Relaxed structures: CrSbS3

Sheets with different numbers of (0001) layers were taken from layered CrSbS3, stacked as in the bulk. Indices refer to the conventional cell of the ordered crystal (P3m1). Each sheet stands free in vacuum, and its atoms and in-plane lattice relaxed.

A sheet of CrSbS3 (P3m1), 1 layer, spin-polarized, relaxed in rev-vdW-DF2 (VASP):
5
Lattice="3.7639 0 0 -1.8819 3.2596 0 0 0 19.2258" pbc="T T F"
S 0 2.173 6.483
Sb 1.882 1.087 8.006
S 0 0 9.746
Cr 0 0 11.961
S 1.882 1.087 12.761

A sheet of CrSbS3 (P3m1), 2 layers, spin-polarized, relaxed in rev-vdW-DF2 (VASP):
10
Lattice="3.7692 0 0 -1.8846 3.2643 0 0 0 28.3211" pbc="T T F"
S 0 2.176 6.465
Sb 1.885 1.088 7.985
S 0 0 9.721
Cr 0 0 11.935
S 1.885 1.088 12.723
S 0 2.176 15.605
Sb 1.885 1.088 17.132
S 0 0 18.864
Cr 0 0 21.084
S 1.885 1.088 21.876

A sheet of CrSbS3 (P3m1), 3 layers, spin-polarized, relaxed in rev-vdW-DF2 (VASP):
15
Lattice="3.7711 0 0 -1.8856 3.2659 0 0 0 37.4165" pbc="T T F"
S 0 2.177 6.444
Sb 1.886 1.089 7.964
S 0 0 9.7
Cr 0 0 11.913
S 1.886 1.089 12.698
S 0 2.177 15.58
Sb 1.886 1.089 17.106
S 0 0 18.837
Cr 0 0 21.054
S 1.886 1.089 21.838
S 0 2.177 24.727
Sb 1.886 1.089 26.253
S 0 0 27.985
Cr 0 0 30.205
S 1.886 1.089 30.995
